Relaxed structures from a DFT study of an O vacancy holding one H in amorphous Ga-Zn oxide (Ga:Zn = 2:1)

They can include metastable forms and reference structures, such as a clean host or a free molecule. Learned potentials proposed many of the starting structures, and made any amorphous part.

A periodic cell (Ga48HO95Zn24, charge -1), relaxed in HSE06:
168
Lattice="12.6909 0 0 0 12.6909 0 0 0 12.6909" pbc="T T T"
Ga 10.506 1.935 0.101
Ga 10.361 11.519 0.196
O 5.4 9.268 0.343
O 8.194 9.874 0.333
O 11.438 0.35 0.446
Ga 5.448 3.091 0.429
O 3.378 6.257 0.36
Ga 7.659 0.732 0.5
Ga 7.498 5.516 0.611
O 7.32 7.325 0.604
Ga 2.053 2.726 0.658
Ga 8.937 8.227 0.693
Zn 1.047 10.237 0.849
O 3.42 11.876 0.826
O 8.889 1.957 1.03
O 1.219 4.37 1.007
O 2.661 9.062 1.164
Ga 4.127 10.238 1.202
O 12.319 8.861 1.414
O 11.37 2.694 1.599
O 11.54 5.813 1.55
O 1.486 1.31 1.669
Ga 12.325 4.182 1.935
Ga 0.225 7.149 1.91
Zn 5.926 8.106 1.929
O 10.033 10.749 1.875
O 7.151 12.281 1.889
Ga 3.211 5.721 2.089
Ga 8.124 10.673 2.141
Ga 12.417 0.546 2.223
O 6.028 3.14 2.231
O 0.549 11.5 2.229
Ga 2.793 0.157 2.311
O 8.017 5.359 2.351
O 9.656 8.051 2.36
O 3.304 4.017 2.698
O 1.807 6.739 2.74
O 4.309 1.108 2.814
Zn 9.68 2.011 2.794
Ga 11.071 9.174 2.761
O 4.587 6.934 2.852
O 7.127 9.276 2.901
O 4.416 9.922 2.989
O 10.715 0.462 3.116
Zn 3.054 8.393 3.073
Zn 5.912 0.093 3.251
Ga 7.251 4.019 3.292
Ga 4.51 2.876 3.351
Zn 8.989 6.633 3.566
O 12.636 4.192 3.697
O 12.01 7.576 3.702
O 2.54 11.953 3.909
O 8.48 2.846 4.009
Ga 0.93 10.872 3.999
O 0.405 1.043 4.07
O 11.544 10.352 4.149
O 8.559 11.024 4.054
Ga 10.247 11.744 4.148
O 1.614 9.145 4.172
O 10.005 5.3 4.504
Zn 5.177 6.211 4.52
Zn 11.795 5.754 4.62
Ga 7.75 9.439 4.625
Zn 4.058 10.925 4.618
Ga 12.615 2.664 4.66
O 6.625 4.944 4.75
O 5.268 2.768 4.985
O 8.444 7.817 5.054
Ga 0.592 7.925 5.059
O 5.557 12.287 5.082
Ga 9.464 3.787 5.288
O 10.91 2.623 5.473
O 3.57 5.331 5.548
Zn 1.636 0.416 5.568
O 0.71 6.176 5.657
O 0.824 11.261 5.841
O 1.13 3.131 5.944
O 10.402 12.287 5.926
Ga 1.892 4.811 5.967
Zn 4.857 1.28 6.095
O 3.683 9.801 6.132
O 6.652 9.834 6.069
Ga 6.51 3.701 6.215
O 5.309 7.259 6.189
Zn 11.741 10.342 6.289
O 3.123 0.898 6.64
Ga 10.908 1.203 6.641
Ga 6.406 11.604 6.601
O 8.4 4.045 6.735
O 12.657 8.641 6.66
O 9.677 9.711 6.652
Ga 9.137 7.971 6.753
Ga 5.153 8.973 6.763
O 6.508 2.023 7.11
Ga 4.394 5.928 7.078
O 10.473 6.734 7.108
Zn 2.087 10.3 7.103
O 7.974 12.325 7.125
O 12.683 1.1 7.218
Ga 9.512 11.332 7.521
O 5.644 4.686 7.569
O 2.03 4.396 7.809
Ga 0.914 2.806 7.88
Zn 9.035 5.436 7.901
O 5.211 11.441 7.946
Ga 7.908 1.322 8.032
Ga 11.865 7.626 7.999
O 9.764 1.486 8.059
O 8.046 7.238 8.113
O 11.424 11.251 8.066
O 3.334 6.671 8.364
Zn 3.158 0.565 8.511
O 1.803 11.745 8.531
Ga 0.094 12.405 8.491
O 12.021 3.421 8.615
O 5.293 8.692 8.642
O 2.102 9.104 8.736
Ga 1.868 5.752 8.992
O 0.197 6.437 8.952
O 1.944 1.981 9.238
Ga 6.667 7.581 9.275
Ga 3.592 8.272 9.327
O 9.167 11.055 9.349
Ga 6.017 4.391 9.373
O 10.997 8.435 9.423
Zn 11.023 2.025 9.53
Zn 11.69 5.018 9.569
O 7.381 0.785 9.707
O 7.646 3.635 9.655
O 9.755 5.492 9.74
Ga 4.989 11.342 9.734
Zn 10.981 10.357 9.834
O 12.241 0.605 10.024
O 5.854 6.112 10.02
O 4.35 0.365 10.109
O 4.824 3.274 10.119
Ga 1.694 10.344 10.074
H 0.142 10.772 10.053
Zn 9.459 7.564 10.179
Ga 8.06 11.951 10.43
Zn 5.794 1.633 10.464
Zn 2.951 3.195 10.576
O 7.624 8.338 10.643
O 3.519 10.598 10.607
Ga 8.994 4.074 10.743
O 2.181 5.069 10.664
O 6.487 10.985 10.816
Ga 1.156 1.034 10.875
O 3.654 7.709 11.02
O 10.117 2.637 11.142
O 11.898 4.981 11.53
Zn 4.692 6.068 11.647
Zn 3.034 12.378 11.601
O 1.167 2.683 11.72
O 1.243 9.388 11.722
O 11.028 10.308 11.762
Ga 6.794 9.47 11.871
Ga 0.972 5.197 12.03
Zn 12.051 8.664 12.007
O 8.806 12.391 12.1
O 10.211 7.547 12.167
O 6.307 1.628 12.392
O 9.033 4.949 12.399
Ga 2.443 7.891 12.395
O 6.018 4.763 12.58
Ga 10.686 5.808 12.59
O 0.769 6.979 12.639
O 3.718 2.82 12.664

A periodic cell (Ga48HO95Zn24, charge +1), relaxed in r2SCAN:
168
Lattice="12.6909 0 0 0 12.6909 0 0 0 12.6909" pbc="T T T"
Ga 10.524 1.893 0.079
O 3.299 11.921 0.081
O 11.636 0.324 0.249
O 3.891 2.451 0.234
Ga 10.425 11.483 0.154
O 3.318 6.202 0.346
O 5.39 9.268 0.268
O 8.224 9.853 0.326
Ga 7.709 0.685 0.519
Ga 5.58 3.044 0.527
Ga 7.499 5.503 0.613
O 7.31 7.317 0.581
Ga 2.134 2.514 0.715
Ga 8.955 8.19 0.66
O 1.196 4.107 0.77
Zn 0.902 10.226 0.835
Ga 4.114 10.408 0.856
O 8.943 1.921 1.047
O 2.736 9.142 1.171
O 12.268 8.831 1.359
O 11.555 5.742 1.495
O 11.448 2.573 1.59
O 1.606 1.149 1.827
Ga 12.364 4.106 1.839
Zn 5.935 8.083 1.819
O 10.082 10.73 1.815
Ga 0.142 7.131 1.878
O 7.189 12.241 1.869
Ga 3.231 5.708 2.089
Ga 8.139 10.646 2.121
Ga 12.514 0.511 2.345
O 6.072 3.129 2.329
O 8.054 5.381 2.35
O 0.598 11.437 2.303
O 9.586 8.093 2.377
O 4.246 11.279 2.431
Ga 2.934 0.005 2.595
O 3.315 4.016 2.667
O 1.744 6.677 2.653
Ga 11.054 9.186 2.734
Zn 9.699 1.969 2.83
O 4.523 7.082 2.84
O 6.904 9.377 2.904
O 10.714 0.376 3.007
O 4.307 1.152 2.998
Zn 2.896 8.311 2.982
Zn 5.719 12.431 3.163
Ga 7.312 4.044 3.32
Ga 4.52 2.905 3.431
O 0.006 4.21 3.6
Zn 8.982 6.654 3.585
O 11.995 7.575 3.676
O 8.532 2.857 4.035
O 8.617 10.925 4.014
Ga 0.914 10.81 4.111
Ga 10.277 11.714 4.146
O 0.285 1.04 4.163
O 1.662 9.095 4.205
O 11.569 10.314 4.16
O 2.402 11.982 4.201
Zn 11.797 5.724 4.536
Zn 5.212 6.297 4.493
Ga 12.642 2.735 4.632
O 9.994 5.347 4.553
Ga 7.659 9.423 4.594
O 6.645 5 4.747
O 8.433 7.844 5.063
Ga 0.574 7.888 5.059
O 5.571 12.347 5.144
O 5.068 2.966 5.159
Ga 9.468 3.819 5.329
O 10.951 2.696 5.478
O 3.572 5.524 5.497
Zn 3.759 11.523 5.538
O 0.669 6.142 5.616
Zn 1.433 0.418 5.708
O 1.225 3.146 5.881
Ga 1.948 4.867 5.92
O 10.47 12.282 5.918
O 0.754 11.17 5.985
Zn 4.895 1.352 6.124
O 5.37 7.351 6.148
O 6.671 9.872 6.095
Ga 6.463 3.803 6.252
Zn 11.701 10.293 6.346
O 3.568 9.816 6.365
O 3.215 0.509 6.565
Ga 10.929 1.235 6.593
Ga 6.495 11.657 6.589
O 0.062 8.623 6.714
O 9.761 9.73 6.708
O 8.391 4.082 6.777
Ga 9.151 8.007 6.754
Ga 5.146 9.041 6.793
O 8.062 12.415 7.043
O 6.503 2.111 7.144
Ga 4.381 6.086 7.066
O 0.017 1.095 7.177
O 10.518 6.809 7.168
Zn 1.806 9.998 7.243
Ga 9.546 11.387 7.512
O 5.604 4.803 7.602
Ga 0.939 2.906 7.79
O 2.056 4.518 7.764
Zn 9.097 5.477 7.876
Ga 7.954 1.388 7.974
O 9.813 1.525 8.033
O 5.306 11.543 7.95
Ga 11.935 7.641 8.084
O 8.12 7.274 8.176
O 11.463 11.246 8.175
O 3.336 6.854 8.356
Zn 3.153 0.474 8.49
Ga 0.077 12.51 8.546
O 12.036 3.425 8.564
O 5.332 8.709 8.645
O 1.71 11.721 8.767
O 2.026 1.976 8.905
Ga 1.941 5.852 9
O 0.221 6.424 9.03
O 1.858 9.087 8.969
Ga 6.67 7.601 9.281
O 9.088 11.008 9.299
Ga 5.932 4.444 9.396
Ga 3.587 8.505 9.415
Zn 11.05 2.066 9.527
O 7.451 0.799 9.645
Zn 11.704 4.993 9.56
O 11.122 8.41 9.603
O 9.745 5.433 9.735
Ga 5.086 11.403 9.738
O 7.497 3.549 9.774
Zn 10.849 10.354 9.817
O 4.42 0.442 10.065
O 12.113 0.556 10.097
O 5.907 6.138 10.105
Zn 9.441 7.532 10.128
Zn 2.809 3.077 10.22
O 4.745 3.314 10.205
O 3.752 10.292 10.329
Ga 1.864 10.507 10.25
Zn 6.001 1.818 10.37
Ga 8.109 11.997 10.429
O 2.131 4.897 10.599
O 7.66 8.377 10.629
Ga 8.941 4.032 10.732
O 6.529 11.09 10.894
O 3.553 7.589 10.987
O 10.113 2.628 11.133
Ga 0.566 0.16 11.528
O 11.941 4.915 11.518
Zn 4.67 6.042 11.649
Zn 3.647 0.897 11.747
O 1.723 1.73 11.724
Zn 12.057 8.566 11.744
O 1.254 9.447 11.722
O 11.2 10.357 11.682
Ga 6.831 9.504 11.836
Ga 1.024 5.263 11.993
O 10.214 7.504 12.138
O 8.913 12.406 12.082
H 2.439 11.731 12.32
O 6.396 1.616 12.352
O 9.014 4.912 12.389
Ga 2.45 7.909 12.403
Ga 10.681 5.75 12.531
O 0.76 7.01 12.581
O 5.977 4.749 12.657

A periodic cell (Ga48HO95Zn24, charge +1), relaxed in HSE06:
168
Lattice="12.6909 0 0 0 12.6909 0 0 0 12.6909" pbc="T T T"
O 3.293 11.884 0.037
Ga 10.57 1.849 0.063
Ga 10.382 11.451 0.131
O 11.612 0.253 0.157
O 3.834 2.444 0.166
O 5.407 9.298 0.275
O 8.223 9.842 0.33
O 3.361 6.231 0.365
Ga 7.712 0.698 0.508
Ga 5.519 3.038 0.522
Ga 7.496 5.484 0.607
O 7.31 7.298 0.582
Ga 2.074 2.419 0.654
O 1.208 4.047 0.737
Ga 8.943 8.178 0.666
Zn 0.969 10.19 0.926
Ga 4.13 10.429 0.864
O 8.993 1.886 1.028
O 2.777 9.146 1.212
O 12.281 8.808 1.377
O 11.589 5.696 1.499
O 11.526 2.494 1.57
Ga 12.395 4.056 1.829
Zn 5.943 8.092 1.814
O 10.075 10.717 1.806
O 1.622 1.144 1.897
Ga 0.163 7.099 1.895
O 7.21 12.264 1.873
Ga 3.269 5.738 2.101
Ga 8.136 10.656 2.117
O 6.062 3.13 2.313
O 8.051 5.365 2.338
Ga 12.553 0.515 2.428
O 9.593 8.075 2.372
O 4.263 11.339 2.409
O 0.593 11.431 2.35
Ga 2.96 0.034 2.653
O 3.361 4.076 2.719
O 1.768 6.679 2.667
Ga 11.048 9.169 2.734
Zn 9.701 1.932 2.819
O 4.546 7.1 2.868
O 6.911 9.391 2.894
O 10.748 0.359 3.021
O 4.319 1.186 3.034
Zn 2.915 8.307 3.016
Zn 5.739 12.468 3.168
Ga 7.309 4.034 3.306
Ga 4.533 2.938 3.452
O 0.012 4.18 3.589
Zn 8.973 6.64 3.587
O 12.01 7.556 3.671
O 8.54 2.854 4.009
O 8.614 10.929 4.006
Ga 0.933 10.798 4.138
Ga 10.278 11.694 4.143
O 0.301 1.057 4.218
O 1.661 9.084 4.222
O 11.551 10.288 4.159
O 2.419 11.967 4.227
O 10.008 5.33 4.524
Zn 11.812 5.707 4.509
Zn 5.213 6.304 4.53
Ga 7.653 9.431 4.585
Ga 12.652 2.75 4.673
O 6.646 4.995 4.728
O 8.399 7.842 5.047
Ga 0.572 7.875 5.063
O 5.08 2.985 5.175
O 5.577 12.364 5.154
Ga 9.465 3.819 5.309
O 10.946 2.695 5.474
O 3.582 5.532 5.558
O 0.677 6.131 5.614
Zn 3.772 11.543 5.585
Zn 1.438 0.402 5.736
O 1.212 3.182 5.929
O 10.458 12.284 5.905
Ga 1.962 4.883 5.972
O 0.733 11.166 5.985
Zn 4.912 1.368 6.13
O 6.652 9.883 6.073
O 5.356 7.383 6.17
Ga 6.471 3.823 6.252
Zn 11.676 10.265 6.324
O 3.555 9.833 6.398
O 3.223 0.541 6.577
Ga 10.918 1.232 6.579
Ga 6.507 11.66 6.582
O 8.393 4.097 6.75
Ga 9.107 8.004 6.741
O 0.039 8.61 6.7
O 9.714 9.726 6.676
Ga 5.139 9.072 6.82
O 8.063 12.423 7.038
O 6.514 2.132 7.149
Ga 4.395 6.122 7.106
O 10.473 6.8 7.118
O 0.001 1.102 7.182
Zn 1.796 10.014 7.284
Ga 9.534 11.376 7.495
O 5.632 4.837 7.606
Ga 0.908 2.909 7.814
O 2.069 4.531 7.824
Zn 9.087 5.484 7.876
O 5.326 11.514 7.941
Ga 7.955 1.394 7.971
O 9.807 1.537 8.011
Ga 11.871 7.635 8.042
O 11.435 11.21 8.14
O 8.081 7.273 8.152
O 3.319 6.902 8.364
Zn 3.099 0.481 8.498
Ga 0.044 12.465 8.499
O 12.021 3.429 8.578
O 5.315 8.726 8.667
O 1.693 11.72 8.704
O 2.035 2.027 8.932
Ga 1.904 5.935 8.99
O 0.179 6.435 8.978
O 1.815 9.105 9.023
Ga 6.669 7.634 9.283
O 9.073 11.023 9.281
Ga 6.033 4.481 9.383
Ga 3.561 8.553 9.448
Zn 11.041 2.046 9.515
O 11.04 8.4 9.518
O 7.452 0.81 9.64
Zn 11.704 5.003 9.569
O 9.75 5.445 9.737
Ga 5.065 11.412 9.722
O 7.568 3.567 9.758
Zn 10.814 10.31 9.791
Zn 2.964 3.302 9.923
O 4.417 0.459 10.035
O 12.076 0.511 10.037
O 5.931 6.159 10.102
O 4.832 3.358 10.162
Zn 9.437 7.515 10.153
O 3.707 10.337 10.305
Ga 1.799 10.545 10.29
Zn 5.997 1.806 10.385
Ga 8.09 11.997 10.408
O 2.14 4.969 10.581
O 7.662 8.387 10.636
Ga 8.987 4.033 10.744
O 6.515 11.087 10.867
O 3.581 7.631 11.015
O 10.155 2.635 11.143
Ga 0.466 0.034 11.481
O 11.956 4.935 11.519
Zn 4.697 6.073 11.65
Zn 3.524 0.883 11.663
O 11.152 10.323 11.662
O 1.608 1.515 11.79
O 1.271 9.414 11.795
Ga 6.835 9.524 11.832
Zn 12.065 8.602 11.892
Ga 1.039 5.246 12
O 8.873 12.381 12.07
O 10.228 7.498 12.167
H 2.48 11.629 12.252
O 6.4 1.641 12.362
O 9.029 4.919 12.392
Ga 2.466 7.909 12.43
Ga 10.698 5.747 12.55
O 0.792 6.975 12.629
O 5.973 4.735 12.656

A periodic cell (Ga48HO95Zn24, charge +1), relaxed in r2SCAN:
168
Lattice="12.6909 0 0 0 12.6909 0 0 0 12.6909" pbc="T T T"
Ga 10.44 2.02 0.111
Ga 10.39 11.57 0.143
O 3.888 2.435 0.244
O 11.51 0.456 0.326
O 5.318 9.256 0.283
O 8.171 9.89 0.335
O 3.469 6.276 0.378
Ga 7.684 0.703 0.495
Ga 5.577 3.048 0.482
Zn 1.242 10.996 0.45
Ga 7.452 5.553 0.634
O 7.252 7.36 0.632
Ga 8.888 8.229 0.701
O 2.459 9.391 0.699
Ga 2.189 2.739 0.82
O 1.155 4.262 0.777
O 3.404 12.042 0.861
O 8.86 1.964 1.07
Ga 4.045 10.309 1.062
O 12.283 8.905 1.344
O 11.598 5.845 1.491
O 11.311 2.75 1.611
O 10.056 10.806 1.799
O 1.489 1.439 1.942
Ga 12.346 4.195 1.884
Ga 0.19 7.249 1.914
Zn 5.873 8.205 1.947
O 7.152 12.284 1.883
Ga 3.294 5.75 2.121
Ga 8.145 10.692 2.139
O 6.066 3.12 2.3
O 0.561 11.569 2.261
Ga 12.475 0.584 2.428
O 8.041 5.39 2.356
O 9.616 8.125 2.372
Ga 2.8 0.203 2.463
O 3.274 3.968 2.523
O 1.863 6.853 2.583
Ga 11.056 9.274 2.676
Zn 9.697 2.05 2.822
O 4.269 9.875 2.844
O 4.332 1.114 2.937
O 4.604 6.944 2.88
O 7.06 9.367 2.941
O 10.71 0.469 3.082
Zn 3.02 8.416 3.129
Zn 5.979 0.136 3.272
Ga 7.318 4.027 3.303
Ga 4.499 2.906 3.375
O 0.031 4.191 3.639
Zn 9.014 6.675 3.574
O 11.992 7.573 3.66
Ga 0.904 10.852 3.998
O 8.633 11.033 4.035
O 2.539 11.907 3.978
O 8.488 2.817 4.056
O 11.579 10.368 4.124
O 1.607 9.129 4.25
Ga 10.302 11.772 4.195
O 0.325 0.993 4.264
O 9.998 5.279 4.463
Zn 5.279 6.222 4.509
Zn 11.784 5.719 4.575
Ga 7.789 9.478 4.636
Zn 4.132 10.929 4.55
Ga 12.644 2.706 4.681
O 6.67 4.917 4.77
O 5.102 2.853 5.072
Ga 0.5 7.92 5.061
O 8.486 7.851 5.067
O 5.583 12.272 5.063
Ga 9.46 3.796 5.323
O 10.939 2.67 5.503
O 3.557 5.434 5.474
O 0.664 6.17 5.617
Zn 1.595 0.371 5.69
O 1.187 3.157 5.934
O 0.836 11.202 5.89
Ga 1.906 4.87 5.961
O 3.814 9.727 6.011
O 10.492 12.287 5.977
Zn 4.808 1.266 6.089
O 6.742 9.871 6.122
Ga 6.478 3.691 6.231
O 5.462 7.191 6.185
Zn 11.772 10.39 6.412
Ga 6.398 11.641 6.632
O 3.159 0.662 6.669
Ga 10.929 1.248 6.674
O 12.673 8.648 6.687
Ga 5.264 8.909 6.703
O 9.774 9.741 6.68
O 8.398 4.021 6.78
Ga 9.205 7.999 6.762
Zn 2.067 9.989 6.791
Ga 4.396 5.937 7.042
O 8.005 12.38 7.041
O 6.484 2.012 7.087
O 10.526 6.72 7.082
O 12.682 1.108 7.282
Ga 9.509 11.38 7.505
O 5.586 4.649 7.584
Ga 0.924 2.888 7.847
O 2.017 4.51 7.794
Zn 9.073 5.445 7.857
Ga 7.914 1.347 7.998
Ga 11.902 7.604 8.026
O 5.224 11.631 8.006
O 9.78 1.477 8.103
O 8.129 7.248 8.137
O 11.47 11.269 8.23
O 3.42 6.707 8.365
O 2.18 9.091 8.489
Zn 3.143 0.557 8.561
O 12.005 3.432 8.612
O 5.403 8.689 8.575
Ga 0.04 12.56 8.671
O 1.696 11.855 8.89
O 1.961 2.001 9.04
Ga 1.955 5.824 9.046
O 0.243 6.469 9.037
Ga 6.706 7.562 9.257
Ga 3.701 8.376 9.304
O 9.036 11.011 9.286
Ga 5.917 4.371 9.388
O 10.951 8.383 9.42
Zn 11.679 5.041 9.537
Zn 11.04 2.065 9.585
O 7.333 0.767 9.651
O 7.514 3.55 9.727
O 9.716 5.458 9.722
Ga 1.993 10.35 9.82
Zn 10.76 10.259 9.781
Ga 5.035 11.38 9.783
O 5.878 6.106 10.041
Zn 9.41 7.499 10.148
O 4.716 3.287 10.24
O 4.274 0.345 10.288
O 12.115 0.567 10.258
O 3.761 10.17 10.338
Zn 5.837 1.704 10.409
Zn 2.766 3.019 10.402
Ga 8.047 11.978 10.423
Ga 8.904 4.079 10.726
O 2.096 4.885 10.659
O 7.617 8.337 10.655
O 3.381 7.496 10.867
O 6.492 11.047 10.903
O 0.758 9.699 11.025
O 10.068 2.683 11.145
H 0.078 10.399 11.152
O 11.862 4.997 11.51
Zn 4.675 6.004 11.581
O 11.104 10.398 11.669
Ga 0.488 0.296 11.787
O 1.703 1.788 11.877
Ga 6.773 9.468 11.869
Zn 3.48 0.662 12.032
Ga 0.919 5.347 11.961
Zn 11.951 8.61 12.083
O 8.856 12.427 12.065
O 10.164 7.551 12.165
O 6.365 1.602 12.342
O 8.97 4.964 12.392
O 0.801 7.123 12.525
Ga 2.56 7.819 12.454
O 5.981 4.748 12.623
Ga 10.629 5.796 12.582

A periodic cell (Ga48HO95Zn24, charge +1), relaxed in HSE06:
168
Lattice="12.6909 0 0 0 12.6909 0 0 0 12.6909" pbc="T T T"
Ga 10.435 2.019 0.099
Ga 10.377 11.577 0.134
O 11.488 0.456 0.296
O 3.869 2.435 0.255
O 5.324 9.272 0.285
O 8.166 9.884 0.341
O 3.493 6.304 0.391
Ga 7.675 0.702 0.492
Ga 5.557 3.048 0.498
Zn 1.229 10.993 0.463
Ga 7.454 5.547 0.646
O 7.254 7.352 0.646
Ga 8.88 8.227 0.709
O 2.459 9.406 0.663
Ga 2.146 2.689 0.762
O 1.157 4.234 0.763
O 3.421 12.046 0.872
O 8.862 1.945 1.06
Ga 4.037 10.306 1.06
O 12.28 8.903 1.338
O 11.623 5.84 1.485
O 11.294 2.768 1.583
O 10.05 10.812 1.789
O 1.487 1.419 1.934
Ga 12.353 4.184 1.871
Ga 0.2 7.255 1.908
Zn 5.873 8.219 1.949
O 7.16 12.293 1.89
Ga 3.312 5.771 2.127
Ga 8.144 10.7 2.137
O 6.068 3.112 2.308
O 0.562 11.554 2.282
O 8.039 5.382 2.364
O 9.62 8.129 2.373
Ga 2.82 0.209 2.465
Ga 12.504 0.563 2.471
O 3.306 4.015 2.566
O 1.872 6.869 2.569
Ga 11.055 9.283 2.662
Zn 9.711 2.046 2.802
O 4.263 9.873 2.835
O 4.61 6.959 2.904
O 7.067 9.378 2.94
O 4.331 1.131 2.953
O 10.739 0.471 3.093
Zn 3.038 8.405 3.173
Zn 5.99 0.171 3.276
Ga 7.321 4.019 3.307
Ga 4.501 2.924 3.389
O 0.023 4.167 3.625
Zn 9.017 6.672 3.582
O 12.003 7.573 3.648
O 8.508 2.821 4.042
Ga 0.919 10.838 4.006
O 8.647 11.029 4.028
O 2.547 11.904 3.97
O 11.58 10.363 4.115
Ga 10.311 11.767 4.191
O 0.354 1.007 4.275
O 1.612 9.119 4.279
O 10.004 5.283 4.477
Zn 11.798 5.711 4.527
Zn 5.268 6.205 4.53
Zn 4.148 10.931 4.542
Ga 7.799 9.479 4.628
Ga 12.645 2.709 4.697
O 6.665 4.902 4.768
O 5.113 2.85 5.079
Ga 0.483 7.914 5.062
O 8.487 7.858 5.068
O 5.597 12.271 5.06
Ga 9.463 3.795 5.318
O 10.938 2.663 5.502
O 3.556 5.426 5.507
O 0.665 6.166 5.595
Zn 1.613 0.358 5.695
O 1.175 3.173 5.948
O 0.846 11.193 5.887
Ga 1.9 4.879 5.976
O 3.837 9.719 5.994
O 10.494 12.283 5.97
Zn 4.818 1.264 6.092
O 6.743 9.864 6.107
Ga 6.482 3.69 6.239
O 5.452 7.183 6.199
Zn 11.776 10.387 6.413
Ga 6.408 11.628 6.622
O 3.169 0.666 6.68
Ga 10.925 1.242 6.668
O 12.658 8.637 6.686
Ga 5.275 8.903 6.703
O 9.77 9.738 6.683
O 8.4 4.03 6.769
Ga 9.194 8.003 6.765
Zn 2.088 9.966 6.763
O 8.01 12.367 7.035
O 6.499 2.01 7.084
Ga 4.398 5.933 7.065
O 10.51 6.729 7.093
O 12.67 1.111 7.287
Ga 9.514 11.374 7.502
O 5.59 4.645 7.595
O 1.988 4.525 7.804
Ga 0.902 2.9 7.852
Zn 9.067 5.455 7.856
Ga 7.914 1.326 7.99
Ga 11.883 7.608 8.029
O 5.25 11.61 8
O 9.773 1.472 8.088
O 8.115 7.255 8.135
O 11.466 11.27 8.222
O 3.411 6.702 8.376
O 2.194 9.096 8.473
Zn 3.118 0.566 8.57
O 11.991 3.435 8.619
O 5.398 8.677 8.57
Ga 0.029 12.558 8.665
O 1.681 11.865 8.914
O 1.957 2.025 9.03
O 0.229 6.478 9.035
Ga 1.937 5.838 9.051
Ga 6.704 7.566 9.261
Ga 3.7 8.375 9.303
O 9.042 11.028 9.283
Ga 5.921 4.376 9.397
O 10.93 8.387 9.415
Zn 11.672 5.045 9.545
O 7.338 0.77 9.648
Zn 11.023 2.061 9.579
O 9.706 5.462 9.726
O 7.507 3.562 9.761
Ga 1.989 10.344 9.806
Zn 10.756 10.261 9.779
Ga 5.034 11.378 9.77
O 5.877 6.11 10.04
O 12.104 0.566 10.243
O 4.721 3.288 10.236
Zn 9.404 7.495 10.157
O 4.283 0.341 10.281
O 3.755 10.173 10.316
Zn 5.845 1.707 10.42
Zn 2.778 3.048 10.369
Ga 8.04 11.978 10.416
Ga 8.905 4.09 10.737
O 2.079 4.896 10.659
O 7.605 8.333 10.664
O 3.387 7.506 10.87
O 6.491 11.039 10.884
O 0.734 9.68 10.974
O 10.068 2.697 11.143
H 0.091 10.397 11.145
O 11.859 5.011 11.517
Zn 4.693 6.023 11.594
O 11.101 10.408 11.668
Ga 0.457 0.274 11.775
O 1.7 1.744 11.853
Ga 6.774 9.478 11.87
Zn 3.49 0.647 12.029
Ga 0.913 5.347 11.969
Zn 11.942 8.621 12.079
O 8.832 12.415 12.063
O 10.16 7.549 12.18
O 6.347 1.602 12.36
O 8.973 4.974 12.4
O 0.811 7.117 12.53
Ga 2.562 7.82 12.452
O 5.982 4.742 12.643
Ga 10.629 5.8 12.594
